Relaxed point defects in Sn2GaBr5 (Cmcm)

Each is one defect in a periodic cell, named by the atoms that it adds and removes. Nearby atoms may have rearranged, and its site needn't be the most stable one. Unless it was free, the lattice is the bulk crystal's, which may come from another functional.

One Sn vacancy (Br40Ga8Sn15), relaxed in r2SCAN:
63
Lattice="-11.8972 0 0 -23.7944 13.4122 0 -23.7944 0 -15.2598" pbc="T T T"
Sn -29.743 2.069 -14.452
Br -32.719 2.29 -14.471
Br -26.767 2.29 -14.471
Sn -44.641 8.688 -14.52
Sn -38.639 8.688 -14.52
Br -41.64 8.838 -14.464
Br -47.589 8.75 -14.363
Br -38.66 6.017 -13.561
Br -32.723 6.017 -13.561
Br -47.589 12.615 -13.469
Br -53.537 12.654 -13.543
Ga -47.589 10.471 -11.693
Ga -32.83 3.546 -11.429
Ga -26.655 3.546 -11.429
Br -29.743 2.898 -11.317
Br -23.794 2.884 -11.297
Br -44.613 9.622 -11.344
Br -38.667 9.622 -11.344
Ga -41.64 10.277 -11.288
Br -32.725 5.983 -9.472
Br -26.761 5.983 -9.472
Br -47.589 12.663 -9.527
Br -41.64 12.672 -9.504
Sn -23.794 1.856 -8.684
Sn -17.846 1.888 -8.679
Br -26.767 2.054 -8.626
Br -20.822 2.054 -8.626
Sn -38.615 8.595 -8.648
Sn -32.768 8.595 -8.648
Br -29.743 8.744 -8.62
Br -35.692 8.694 -8.519
Br -23.794 4.636 -6.79
Br -38.668 11.343 -6.769
Br -32.715 11.343 -6.769
Br -29.743 4.617 -6.735
Sn -35.692 11.5 -6.652
Sn -26.729 4.81 -6.644
Sn -20.86 4.81 -6.644
Sn -41.64 11.504 -6.631
Br -17.846 0.7 -5.84
Br -11.897 0.678 -5.837
Br -32.709 7.425 -5.849
Br -26.777 7.425 -5.849
Ga -17.846 3.175 -3.929
Br -20.822 3.899 -3.923
Br -14.869 3.899 -3.923
Br -35.692 10.596 -3.941
Br -29.743 10.653 -3.909
Ga -32.754 9.86 -3.782
Ga -26.732 9.86 -3.782
Ga -11.897 2.948 -3.653
Br -26.748 7.588 -1.757
Br -20.841 7.588 -1.757
Br -5.949 0.818 -1.737
Br -11.897 0.872 -1.68
Br -17.846 4.602 -0.861
Br -11.897 4.699 -0.924
Br -32.705 11.435 -0.912
Br -26.781 11.435 -0.912
Sn -29.743 11.558 -0.808
Sn -23.794 11.798 -0.784
Sn -20.925 4.637 -0.733
Sn -14.766 4.637 -0.733
